Relaxed structures from a DFT study of GaCl3 adsorbed on hydroxylated β-Ga2O3(010), with 5.8 terminal OH and 5.8 bridging OH per nm²

They can include metastable forms and reference structures, such as a clean host or a free molecule. Learned potentials proposed many of the starting structures, and made any amorphous part.

A slab (Cl3Ga49H32O88), relaxed in r2SCAN+rVV10 with the first 64 atoms held:
172
Lattice="11.595 0 0 -2.9132 11.8541 0 0 0 33" pbc="T T F"
H 0.086 2.013 5
H 5.877 2.017 5.003
H 3.481 5.823 5.08
H 9.279 5.826 5.08
H 0.776 6.104 5.14
H 6.575 6.106 5.142
H 3.143 9.469 5.338
H 8.938 9.467 5.337
O 2.661 6.245 5.365
O 8.458 6.245 5.366
O -0.102 5.953 5.536
O 5.697 5.956 5.538
O 2.764 10.25 5.752
O 8.56 10.249 5.751
O -0.211 1.915 5.909
O 5.583 1.913 5.912
H -0.789 7.461 6.334
H 5.008 7.463 6.335
H 4.661 0.448 6.402
H 10.461 0.448 6.402
H -1.98 11.414 6.382
H 3.818 11.414 6.382
H 4.384 3.201 6.571
H 10.173 3.206 6.567
Ga 0.117 4.928 7.009
Ga 5.914 4.929 7.009
Ga 2.827 6.977 6.999
Ga 8.624 6.977 7
O 1.466 0.061 7.066
O 7.263 0.061 7.067
O -1.32 7.886 7.054
O 4.476 7.888 7.054
O 1.3 11.826 7.138
O 7.098 11.827 7.137
O 1.547 3.789 7.156
O 7.344 3.789 7.156
O 4.306 3.982 7.152
O 10.102 3.982 7.155
O 1.374 8.075 7.207
O 7.172 8.075 7.207
Ga 1.709 9.922 7.244
Ga 7.506 9.922 7.244
Ga 1.116 1.959 7.26
Ga 6.912 1.959 7.261
Ga 2.921 4.041 8.534
Ga 8.717 4.042 8.535
Ga 4.236 1.048 8.644
Ga 10.034 1.049 8.644
O 2.686 2.036 8.598
O 8.483 2.036 8.598
O 0.06 5.902 8.586
O 5.857 5.903 8.587
O 2.857 5.961 8.554
O 8.654 5.961 8.554
Ga -0.029 7.827 8.558
Ga 5.768 7.827 8.558
O 0.17 9.835 8.603
O 5.967 9.835 8.604
Ga -1.381 10.825 8.586
Ga 4.416 10.825 8.587
O 2.834 9.941 8.747
O 8.632 9.941 8.747
O 0.025 1.931 8.768
O 5.823 1.93 8.769
O 4.151 3.985 10.048
O -1.293 7.882 10.045
O 4.507 7.884 10.039
O 7.341 3.848 10.134
O 1.539 3.855 10.129
O 9.949 3.982 10.051
Ga -0.036 4.849 10.083
Ga 5.765 4.841 10.073
Ga 2.899 7.008 10.068
Ga 8.695 7.005 10.064
O 1.328 8.012 10.141
O 7.129 8.015 10.14
O 4.27 0.048 10.189
O 10.077 0.045 10.187
Ga 1.325 1.875 10.216
Ga 7.126 1.869 10.22
Ga 1.548 9.992 10.211
Ga 7.345 9.991 10.215
O -1.406 11.817 10.151
O 4.395 11.813 10.156
O 2.77 2.069 11.646
Ga 8.787 4.035 11.57
Ga 2.978 4.056 11.559
O 0.04 5.901 11.597
O 5.856 5.906 11.574
O 2.812 5.971 11.587
O 8.623 5.958 11.579
Ga -0.129 7.815 11.573
Ga 5.671 7.822 11.567
O 0.094 9.793 11.646
O 5.887 9.804 11.647
Ga 4.348 1.072 11.73
Ga 10.149 1.054 11.735
O 0.158 1.939 11.737
O 5.969 1.919 11.74
O 8.575 2.053 11.654
O 2.704 9.939 11.745
Ga -1.478 10.799 11.692
Ga 4.316 10.813 11.712
O 8.503 9.932 11.756
O 4.28 4.02 12.999
O 10.083 3.991 13.024
O 4.38 7.854 13.013
Ga 0.063 4.897 13.134
Ga 5.877 4.888 13.092
Ga 2.803 6.958 13.135
Ga 8.601 6.978 13.097
O -1.402 7.856 13.05
Ga 1.408 1.91 13.225
O 1.627 3.927 13.16
O 7.426 3.894 13.163
O 1.244 7.945 13.178
O 7.048 7.963 13.166
Ga 1.442 9.977 13.23
Ga 7.229 9.964 13.242
O -1.419 11.835 13.214
O 4.269 0.043 13.254
O 10.081 0.034 13.264
Ga 7.217 1.89 13.254
O 4.365 11.824 13.262
Ga 3.189 4.002 14.513
Ga 8.988 3.983 14.536
Ga -0.228 7.853 14.543
Ga 5.473 7.853 14.54
O 5.833 1.98 14.638
O 8.605 2.149 14.621
O 2.791 2.167 14.596
O 8.55 5.878 14.602
O 5.862 5.956 14.606
O 0.016 9.717 14.578
O 5.835 9.693 14.585
O 0.1 1.96 14.699
O 2.812 5.89 14.67
O -0.02 5.953 14.668
O 2.741 9.889 14.718
Ga 4.224 1.042 14.82
Ga 10.055 1.055 14.834
O 8.546 9.921 14.828
Ga 4.39 10.806 14.813
Ga -1.4 10.861 14.775
H 5.787 2.749 15.235
H 5.4 5.467 15.33
H 9 6.338 15.335
H -0.506 5.399 15.364
H 3.321 6.401 15.368
H 0.644 1.659 15.458
H 2.211 10.247 15.466
H 7.99 10.444 15.489
H 9.258 8.547 15.693
O 4.505 4.047 15.867
O -1.696 7.827 15.913
O 10.169 4.208 15.954
O 4.403 7.515 16.013
O 1.596 0.117 16.207
O 7.297 11.783 16.242
O 4.461 0.011 16.282
O 4.549 11.521 16.448
H 4.036 8.278 16.47
H 6.415 11.645 16.635
H 0.685 11.737 16.706
H 6.636 0.063 16.753
H 4.202 4.078 16.778
H 9.822 4.429 16.826
H -1.87 11.64 16.926
Cl 1.107 7.831 16.99
Ga -0.989 7.876 17.676
Cl -1.634 9.699 18.598
Cl 9.983 6.084 18.682

A slab (Cl3Ga49H32O88), relaxed in r2SCAN+rVV10 with the first 64 atoms held:
172
Lattice="11.595 0 0 -2.9132 11.8541 0 0 0 33" pbc="T T F"
H 0.086 2.013 5
H 5.877 2.017 5.003
H 3.481 5.823 5.08
H 9.279 5.826 5.08
H 0.776 6.104 5.14
H 6.575 6.106 5.142
H 3.143 9.469 5.338
H 8.938 9.467 5.337
O 2.661 6.245 5.365
O 8.458 6.245 5.366
O -0.102 5.953 5.536
O 5.697 5.956 5.538
O 2.764 10.25 5.752
O 8.56 10.249 5.751
O -0.211 1.915 5.909
O 5.583 1.913 5.912
H -0.789 7.461 6.334
H 5.008 7.463 6.335
H 4.661 0.448 6.402
H 10.461 0.448 6.402
H -1.98 11.414 6.382
H 3.818 11.414 6.382
H 4.384 3.201 6.571
H 10.173 3.206 6.567
Ga 0.117 4.928 7.009
Ga 5.914 4.929 7.009
Ga 2.827 6.977 6.999
Ga 8.624 6.977 7
O 1.466 0.061 7.066
O 7.263 0.061 7.067
O -1.32 7.886 7.054
O 4.476 7.888 7.054
O 1.3 11.826 7.138
O 7.098 11.827 7.137
O 1.547 3.789 7.156
O 7.344 3.789 7.156
O 4.306 3.982 7.152
O 10.102 3.982 7.155
O 1.374 8.075 7.207
O 7.172 8.075 7.207
Ga 1.709 9.922 7.244
Ga 7.506 9.922 7.244
Ga 1.116 1.959 7.26
Ga 6.912 1.959 7.261
Ga 2.921 4.041 8.534
Ga 8.717 4.042 8.535
Ga 4.236 1.048 8.644
Ga 10.034 1.049 8.644
O 2.686 2.036 8.598
O 8.483 2.036 8.598
O 0.06 5.902 8.586
O 5.857 5.903 8.587
O 2.857 5.961 8.554
O 8.654 5.961 8.554
Ga -0.029 7.827 8.558
Ga 5.768 7.827 8.558
O 0.17 9.835 8.603
O 5.967 9.835 8.604
Ga -1.381 10.825 8.586
Ga 4.416 10.825 8.587
O 2.834 9.941 8.747
O 8.632 9.941 8.747
O 0.025 1.931 8.768
O 5.823 1.93 8.769
O 4.152 3.983 10.049
O 9.947 3.985 10.048
O -1.29 7.881 10.04
O 4.507 7.881 10.049
O 1.544 3.847 10.134
O 7.336 3.857 10.13
Ga -0.033 4.84 10.071
Ga 5.761 4.852 10.085
Ga 2.9 7.003 10.066
Ga 8.696 7.008 10.069
O 1.332 8.013 10.139
O 7.126 8.013 10.143
O 4.281 0.042 10.185
O 10.067 0.049 10.19
Ga 1.327 1.868 10.22
Ga 7.125 1.877 10.218
Ga 1.549 9.988 10.214
Ga 7.347 9.992 10.211
O -1.4 11.813 10.155
O 4.391 11.818 10.151
O 8.566 2.072 11.647
Ga 2.989 4.036 11.566
Ga 8.775 4.056 11.56
O 0.062 5.903 11.573
O 5.838 5.902 11.601
O 2.83 5.961 11.583
O 8.61 5.972 11.589
Ga -0.124 7.818 11.566
Ga 5.67 7.818 11.58
O 0.093 9.8 11.645
O 5.894 9.797 11.647
Ga 4.352 1.057 11.727
Ga 10.143 1.073 11.731
O 0.171 1.917 11.74
O 5.955 1.942 11.74
O 2.777 2.05 11.652
O 8.504 9.941 11.744
Ga -1.478 10.811 11.71
Ga 4.321 10.802 11.692
O 2.711 9.924 11.753
O 4.286 3.982 13.013
O 10.078 4.02 12.997
O -1.409 7.85 13.015
Ga 0.082 4.884 13.091
Ga 5.855 4.897 13.137
Ga 2.819 6.983 13.103
Ga 8.605 6.962 13.137
O 4.409 7.861 13.066
O 4.29 0.022 13.248
Ga 7.199 1.919 13.233
O 1.63 3.886 13.161
O 7.421 3.927 13.166
O 7.046 7.947 13.181
O 1.258 7.96 13.166
Ga 1.438 9.953 13.237
Ga 7.242 9.979 13.228
O 4.37 11.842 13.212
O 10.066 0.045 13.255
Ga 1.42 1.886 13.252
O -1.424 11.822 13.261
Ga 3.186 3.977 14.527
Ga 8.993 4.002 14.514
Ga -0.312 7.849 14.539
O 0.038 1.978 14.636
O 2.819 2.141 14.623
O 8.591 2.168 14.594
O 2.77 5.872 14.591
O 0.076 5.952 14.604
Ga 5.586 7.855 14.565
O 0.044 9.692 14.582
O 5.818 9.726 14.578
O 5.891 1.959 14.737
O 5.785 5.949 14.673
O 8.618 5.891 14.67
O 8.546 9.884 14.708
Ga 4.256 1.026 14.813
Ga 10.021 1.042 14.823
O 2.754 9.915 14.827
Ga -1.404 10.8 14.811
Ga 4.399 10.858 14.766
H 0.003 2.74 15.241
H -0.383 5.465 15.331
H 6.447 1.554 15.45
H 5.291 5.423 15.376
H 3.187 6.295 15.362
H 9.128 6.398 15.368
H 8.02 10.223 15.466
H 2.199 10.427 15.491
H 3.491 8.524 15.748
O 10.307 4.044 15.867
O 4.235 4.356 16.002
O -1.371 7.51 16.016
O 4.141 7.814 15.957
O 7.373 0.159 16.167
O 1.491 11.79 16.248
O 10.277 0.018 16.287
O -1.247 11.514 16.446
H -1.727 8.269 16.487
H 4.531 3.642 16.571
H 0.605 11.65 16.631
H 6.515 11.739 16.73
H 0.838 0.051 16.752
H 10.007 4.093 16.779
Cl 6.978 7.863 16.901
H 3.989 11.645 16.927
Ga 4.907 7.909 17.7
Cl 4.309 9.802 18.531
Cl 4.435 6.204 18.876

A slab (Cl3Ga49H32O88), relaxed in r2SCAN+rVV10 with the first 64 atoms held:
172
Lattice="11.595 0 0 -2.9132 11.8541 0 0 0 33" pbc="T T F"
H 0.086 2.013 5
H 5.877 2.017 5.003
H 3.481 5.823 5.08
H 9.279 5.826 5.08
H 0.776 6.104 5.14
H 6.575 6.106 5.142
H 3.143 9.469 5.338
H 8.938 9.467 5.337
O 2.661 6.245 5.365
O 8.458 6.245 5.366
O -0.102 5.953 5.536
O 5.697 5.956 5.538
O 2.764 10.25 5.752
O 8.56 10.249 5.751
O -0.211 1.915 5.909
O 5.583 1.913 5.912
H -0.789 7.461 6.334
H 5.008 7.463 6.335
H 4.661 0.448 6.402
H 10.461 0.448 6.402
H -1.98 11.414 6.382
H 3.818 11.414 6.382
H 4.384 3.201 6.571
H 10.173 3.206 6.567
Ga 0.117 4.928 7.009
Ga 5.914 4.929 7.009
Ga 2.827 6.977 6.999
Ga 8.624 6.977 7
O 1.466 0.061 7.066
O 7.263 0.061 7.067
O -1.32 7.886 7.054
O 4.476 7.888 7.054
O 1.3 11.826 7.138
O 7.098 11.827 7.137
O 1.547 3.789 7.156
O 7.344 3.789 7.156
O 4.306 3.982 7.152
O 10.102 3.982 7.155
O 1.374 8.075 7.207
O 7.172 8.075 7.207
Ga 1.709 9.922 7.244
Ga 7.506 9.922 7.244
Ga 1.116 1.959 7.26
Ga 6.912 1.959 7.261
Ga 2.921 4.041 8.534
Ga 8.717 4.042 8.535
Ga 4.236 1.048 8.644
Ga 10.034 1.049 8.644
O 2.686 2.036 8.598
O 8.483 2.036 8.598
O 0.06 5.902 8.586
O 5.857 5.903 8.587
O 2.857 5.961 8.554
O 8.654 5.961 8.554
Ga -0.029 7.827 8.558
Ga 5.768 7.827 8.558
O 0.17 9.835 8.603
O 5.967 9.835 8.604
Ga -1.381 10.825 8.586
Ga 4.416 10.825 8.587
O 2.834 9.941 8.747
O 8.632 9.941 8.747
O 0.025 1.931 8.768
O 5.823 1.93 8.769
O 9.946 3.976 10.046
O -1.29 7.876 10.04
O 4.509 7.87 10.04
O 7.336 3.847 10.13
O 4.14 3.974 10.072
Ga -0.036 4.836 10.071
Ga 5.755 4.836 10.073
Ga 2.899 6.995 10.076
Ga 8.699 6.997 10.075
O 1.331 8.012 10.137
O 7.13 8.006 10.134
O -1.401 11.832 10.147
O 4.268 0.054 10.189
O 10.076 0.052 10.185
Ga 1.322 1.884 10.222
Ga 7.123 1.871 10.222
O 1.543 3.847 10.153
Ga 1.547 9.994 10.206
Ga 7.343 9.994 10.205
O 4.394 11.818 10.153
Ga 2.991 4.046 11.615
Ga 8.775 4.039 11.559
O 0.051 5.891 11.576
O 5.815 5.87 11.593
O 2.811 5.964 11.606
O 8.605 5.951 11.589
Ga -0.123 7.816 11.564
Ga 5.69 7.804 11.559
O 0.087 9.813 11.639
O 5.904 9.809 11.623
Ga 4.349 1.07 11.73
Ga 10.138 1.069 11.727
O 0.155 1.941 11.744
O 5.959 1.935 11.743
O 2.762 2.059 11.707
O 8.562 2.058 11.658
O 2.709 9.945 11.726
O 8.519 9.949 11.725
Ga -1.473 10.828 11.693
Ga 4.328 10.804 11.701
O 10.075 3.997 12.998
O -1.421 7.853 13.006
O 4.408 7.902 12.991
O 4.213 3.974 13.108
Ga 0.071 4.883 13.098
Ga 5.818 4.851 13.117
Ga 8.599 6.946 13.136
Ga 2.818 7.028 13.111
O 7.061 7.949 13.123
O 1.233 7.971 13.13
O 1.472 0.004 13.248
O 4.254 0.028 13.245
O 10.093 0.032 13.243
O 1.625 3.876 13.243
O 7.407 3.893 13.184
Ga 1.451 9.956 13.212
Ga 7.258 9.951 13.201
Ga 1.375 1.917 13.256
Ga 7.196 1.887 13.268
O 4.356 11.82 13.252
Ga 8.964 3.988 14.51
Ga -0.316 7.861 14.522
Ga 5.524 7.857 14.51
O 5.876 9.697 14.548
O 8.593 2.134 14.628
O 0.123 5.991 14.575
O 2.962 6.019 14.638
O 5.933 5.98 14.578
O 0.033 9.709 14.588
O 0.032 2.005 14.741
O 5.82 1.977 14.653
Ga 3.132 4.086 14.701
O 8.657 5.884 14.669
O 2.776 9.815 14.672
O 8.578 9.853 14.715
Ga 4.278 0.972 14.827
Ga 10.01 0.993 14.825
Ga -1.404 10.8 14.754
Ga 4.403 10.762 14.779
O 2.726 2.038 14.871
H 5.631 2.825 15.146
H -0.271 2.897 15.09
H -0.251 5.505 15.344
H 5.523 5.495 15.335
H 9.198 6.372 15.359
H 3.433 6.537 15.355
H 2.252 10.19 15.426
H 7.997 10.281 15.402
O 4.708 4.022 15.783
O 10.334 4.05 15.777
O -1.356 7.506 16.01
O 4.536 7.564 16.045
O 1.598 11.594 16.126
O 7.338 11.656 16.172
O -1.563 11.825 16.3
H -1.762 8.257 16.45
O 4.633 11.484 16.408
H 4.255 8.338 16.539
Cl 1.715 4.229 16.564
H 6.493 11.546 16.647
H -2.5 11.744 16.607
H 6.769 0.12 16.698
Ga 1.697 1.876 16.666
H 10.266 3.68 16.667
H 4.503 3.848 16.71
H 4.178 0.039 16.985
Cl -0.076 1.986 18.02
Cl 3.438 1.779 18.054

A slab (Cl3Ga49H32O88), relaxed in r2SCAN+rVV10 with the first 64 atoms held:
172
Lattice="11.595 0 0 -2.9132 11.8541 0 0 0 33" pbc="T T F"
H 0.086 2.013 5
H 5.877 2.017 5.003
H 3.481 5.823 5.08
H 9.279 5.826 5.08
H 0.776 6.104 5.14
H 6.575 6.106 5.142
H 3.143 9.469 5.338
H 8.938 9.467 5.337
O 2.661 6.245 5.365
O 8.458 6.245 5.366
O -0.102 5.953 5.536
O 5.697 5.956 5.538
O 2.764 10.25 5.752
O 8.56 10.249 5.751
O -0.211 1.915 5.909
O 5.583 1.913 5.912
H -0.789 7.461 6.334
H 5.008 7.463 6.335
H 4.661 0.448 6.402
H 10.461 0.448 6.402
H -1.98 11.414 6.382
H 3.818 11.414 6.382
H 4.384 3.201 6.571
H 10.173 3.206 6.567
Ga 0.117 4.928 7.009
Ga 5.914 4.929 7.009
Ga 2.827 6.977 6.999
Ga 8.624 6.977 7
O 1.466 0.061 7.066
O 7.263 0.061 7.067
O -1.32 7.886 7.054
O 4.476 7.888 7.054
O 1.3 11.826 7.138
O 7.098 11.827 7.137
O 1.547 3.789 7.156
O 7.344 3.789 7.156
O 4.306 3.982 7.152
O 10.102 3.982 7.155
O 1.374 8.075 7.207
O 7.172 8.075 7.207
Ga 1.709 9.922 7.244
Ga 7.506 9.922 7.244
Ga 1.116 1.959 7.26
Ga 6.912 1.959 7.261
Ga 2.921 4.041 8.534
Ga 8.717 4.042 8.535
Ga 4.236 1.048 8.644
Ga 10.034 1.049 8.644
O 2.686 2.036 8.598
O 8.483 2.036 8.598
O 0.06 5.902 8.586
O 5.857 5.903 8.587
O 2.857 5.961 8.554
O 8.654 5.961 8.554
Ga -0.029 7.827 8.558
Ga 5.768 7.827 8.558
O 0.17 9.835 8.603
O 5.967 9.835 8.604
Ga -1.381 10.825 8.586
Ga 4.416 10.825 8.587
O 2.834 9.941 8.747
O 8.632 9.941 8.747
O 0.025 1.931 8.768
O 5.823 1.93 8.769
O 9.946 3.972 10.05
O 1.541 3.857 10.133
O 7.333 3.853 10.126
O 4.146 3.993 10.056
Ga -0.041 4.839 10.071
Ga 5.759 4.854 10.088
Ga 2.903 6.999 10.076
Ga 8.7 7.017 10.056
O -1.282 7.881 10.051
O 4.514 7.874 10.063
O 1.333 8.007 10.138
O 7.129 8.014 10.137
O 4.278 0.042 10.183
O 10.069 0.044 10.184
Ga 1.327 1.875 10.22
Ga 7.122 1.873 10.214
Ga 1.549 9.985 10.208
Ga 7.347 9.987 10.21
O -1.4 11.816 10.156
O 4.39 11.817 10.151
O 2.768 2.064 11.647
O 8.562 2.061 11.644
Ga 8.76 4.043 11.556
Ga 2.974 4.058 11.573
O 0.053 5.893 11.582
O 5.854 5.896 11.606
O 2.839 5.984 11.61
O 8.628 5.96 11.56
Ga -0.103 7.811 11.577
Ga 5.675 7.812 11.599
O 0.097 9.797 11.638
O 5.891 9.797 11.643
Ga 4.338 1.07 11.717
Ga 10.145 1.077 11.715
O 0.163 1.932 11.736
O 5.95 1.934 11.734
O 2.719 9.908 11.737
O 8.511 9.947 11.745
Ga -1.47 10.816 11.713
Ga 4.32 10.805 11.696
O 4.263 4.007 13.019
O 10.046 4.03 13.017
O -1.383 7.837 13.046
O 7.4 3.886 13.148
Ga 0.057 4.872 13.094
Ga 5.854 4.887 13.141
Ga 8.631 6.958 13.087
O 4.468 7.82 13.148
O 7.089 7.958 13.124
O 4.282 0.039 13.233
O 10.067 0.059 13.242
Ga 7.183 1.887 13.228
O 1.603 3.877 13.167
Ga 2.856 6.997 13.156
O 1.26 7.94 13.182
Ga 1.445 9.965 13.214
Ga 7.236 9.998 13.212
O 4.364 11.818 13.233
Ga 1.412 1.893 13.253
O -1.443 11.835 13.26
Ga 3.195 3.982 14.547
Ga 8.95 3.975 14.524
O 0.048 9.745 14.532
O 0.018 1.977 14.649
O 2.814 2.142 14.617
O 8.553 2.145 14.614
O 2.708 5.879 14.647
O 8.614 5.862 14.589
Ga 5.752 7.832 14.604
Ga -0.287 7.887 14.567
O 5.834 9.723 14.556
O 5.878 1.954 14.741
O 0.09 5.923 14.656
O 5.761 5.901 14.69
O 2.734 9.864 14.725
Ga 4.241 1.008 14.814
Ga 9.998 1.046 14.809
O 8.504 9.961 14.767
Ga -1.403 10.813 14.815
Ga 4.368 10.776 14.777
H 1.775 5.94 14.946
H 0.009 2.714 15.282
H -0.471 5.459 15.336
H 8.198 6.336 15.344
H 6.445 1.575 15.449
H 5.203 5.391 15.376
H 2.192 10.255 15.45
H 7.979 10.492 15.438
H 7.943 8.47 15.79
O 10.243 4.048 15.888
O 7.306 7.737 15.916
O 4.253 4.31 16.021
O -1.135 7.748 16.17
O 4.413 11.842 16.247
O 7.314 11.826 16.246
O 1.518 11.825 16.282
H 4.738 3.556 16.37
O -1.209 11.524 16.453
H -0.969 8.504 16.742
H 0.637 11.694 16.678
H 6.467 11.662 16.69
H 0.886 0.048 16.797
H 9.915 4.228 16.775
Cl 4.471 7.837 16.763
H 3.632 11.687 16.797
Ga 6.552 7.54 17.619
Cl 6.911 5.494 18.155
Cl 7.111 9.122 18.922

A slab (Ga48H32O88), relaxed in r2SCAN+rVV10 with the first 64 atoms held:
168
Lattice="11.595 0 0 -2.9132 11.8541 0 0 0 29" pbc="T T F"
H 0.086 2.013 5
H 5.877 2.017 5.003
H 3.481 5.823 5.08
H 9.279 5.826 5.08
H 0.776 6.104 5.14
H 6.575 6.106 5.142
H 3.143 9.469 5.338
H 8.938 9.467 5.337
O 2.661 6.245 5.365
O 8.458 6.245 5.366
O -0.102 5.953 5.536
O 5.697 5.956 5.538
O 2.764 10.25 5.752
O 8.56 10.249 5.751
O -0.211 1.915 5.909
O 5.583 1.913 5.912
H -0.789 7.461 6.334
H 5.008 7.463 6.335
H 4.661 0.448 6.402
H 10.461 0.448 6.402
H -1.98 11.414 6.382
H 3.818 11.414 6.382
H 4.384 3.201 6.571
H 10.173 3.206 6.567
Ga 0.117 4.928 7.009
Ga 5.914 4.929 7.009
Ga 2.827 6.977 6.999
Ga 8.624 6.977 7
O 1.466 0.061 7.066
O 7.263 0.061 7.067
O -1.32 7.886 7.054
O 4.476 7.888 7.054
O 1.3 11.826 7.138
O 7.098 11.827 7.137
O 1.547 3.789 7.156
O 7.344 3.789 7.156
O 4.306 3.982 7.152
O 10.102 3.982 7.155
O 1.374 8.075 7.207
O 7.172 8.075 7.207
Ga 1.709 9.922 7.244
Ga 7.506 9.922 7.244
Ga 1.116 1.959 7.26
Ga 6.912 1.959 7.261
Ga 2.921 4.041 8.534
Ga 8.717 4.042 8.535
Ga 4.236 1.048 8.644
Ga 10.034 1.049 8.644
O 2.686 2.036 8.598
O 8.483 2.036 8.598
O 0.06 5.902 8.586
O 5.857 5.903 8.587
O 2.857 5.961 8.554
O 8.654 5.961 8.554
Ga -0.029 7.827 8.558
Ga 5.768 7.827 8.558
O 0.17 9.835 8.603
O 5.967 9.835 8.604
Ga -1.381 10.825 8.586
Ga 4.416 10.825 8.587
O 2.834 9.941 8.747
O 8.632 9.941 8.747
O 0.025 1.931 8.768
O 5.823 1.93 8.769
O 4.151 3.978 10.047
O -1.29 7.876 10.043
O 4.506 7.886 10.039
O 1.542 3.848 10.13
O 7.339 3.849 10.134
O 9.947 3.982 10.052
Ga -0.035 4.842 10.075
Ga 5.763 4.839 10.069
Ga 2.901 7.005 10.07
Ga 8.694 7.003 10.071
O 1.331 8.011 10.141
O 7.128 8.016 10.138
O 4.276 0.046 10.188
O 10.073 0.049 10.188
Ga 1.329 1.87 10.214
Ga 7.128 1.871 10.221
Ga 1.55 9.989 10.215
Ga 7.344 9.993 10.21
O -1.401 11.814 10.154
O 4.394 11.815 10.157
Ga 2.984 4.048 11.559
Ga 8.784 4.045 11.571
O 0.05 5.892 11.587
O 5.843 5.906 11.568
O 2.821 5.965 11.589
O 8.61 5.963 11.59
Ga -0.124 7.809 11.57
Ga 5.671 7.824 11.565
O 0.095 9.792 11.648
O 5.887 9.81 11.648
Ga 4.36 1.06 11.732
Ga 10.148 1.065 11.731
O 0.17 1.927 11.74
O 5.973 1.922 11.745
O 2.78 2.055 11.653
O 8.574 2.062 11.655
O 8.501 9.943 11.744
Ga -1.474 10.8 11.702
Ga 4.315 10.817 11.715
O 2.704 9.943 11.753
O 4.296 4.002 12.999
O 10.08 4.002 13.018
O -1.411 7.85 13.021
O 4.378 7.856 13.017
O 1.655 3.912 13.148
Ga 0.081 4.869 13.108
Ga 5.88 4.894 13.086
Ga 2.8 6.958 13.134
Ga 8.591 6.975 13.124
Ga 1.432 1.885 13.222
O 7.432 3.912 13.175
O 1.244 7.94 13.177
O 7.032 7.956 13.151
Ga 1.441 9.958 13.242
Ga 7.234 9.971 13.228
O -1.417 11.817 13.245
O 4.266 0.035 13.258
O 10.074 0.051 13.265
Ga 7.216 1.901 13.26
O 4.365 11.832 13.263
Ga 3.205 3.998 14.506
Ga 9.005 4.012 14.543
Ga -0.298 7.832 14.536
Ga 5.494 7.857 14.526
O 0.053 2.021 14.623
O 2.768 2.166 14.64
O 8.592 2.169 14.623
O 0.087 5.923 14.633
O 5.89 5.958 14.605
O 0.039 9.689 14.594
O 5.841 9.703 14.588
O 5.823 1.962 14.653
O 2.851 5.889 14.673
O 8.626 5.921 14.66
O 8.537 9.881 14.732
Ga 4.207 1.031 14.82
Ga 10.035 1.067 14.825
O 2.742 9.909 14.752
Ga -1.408 10.796 14.794
Ga 4.398 10.814 14.813
H 5.758 2.747 15.228
H -0.402 5.434 15.345
H 5.436 5.473 15.333
H 9.162 6.422 15.341
H 3.383 6.398 15.355
H 8.002 10.3 15.446
H 0.498 2.147 15.47
H 2.206 10.322 15.471
O 4.525 4.039 15.864
O 10.182 4.126 15.985
O -1.356 7.524 16.03
O 4.434 7.526 16.015
O 4.404 -0.001 16.288
O 10.282 0.03 16.286
H -1.749 8.312 16.416
H 4.039 8.305 16.416
O -1.318 11.631 16.388
O 4.597 11.551 16.44
H 6.713 0.156 16.728
H 0.62 11.709 16.695
H 6.496 11.736 16.694
H -2.207 11.799 16.731
H 4.221 4.027 16.775
H 9.783 4.437 16.802
